Relaxed crystal structures

Ba2Ni2Zn (R-3m), relaxed in r2SCAN:
{"group": "R-3m", "cell": {"a": 4.245, "c": 27.806}, "sites": [["Ba", "6c", 0, 0, 0.4251], ["Ni", "6c", 0, 0, 0.3221], ["Zn", "3a", 0, 0, 0]]}

Ba4Ni2Zn (P-3m1), relaxed in PBEsol:
{"group": "P-3m1", "cell": {"a": 4.234, "c": 16.128}, "sites": [["Zn", "1a", 0, 0, 0], ["Ni", "2d", "1/3", "2/3", 0.0184], ["Ba", "2d", "1/3", "2/3", 0.8446], ["Ba", "2d", "1/3", "2/3", 0.3908]]}
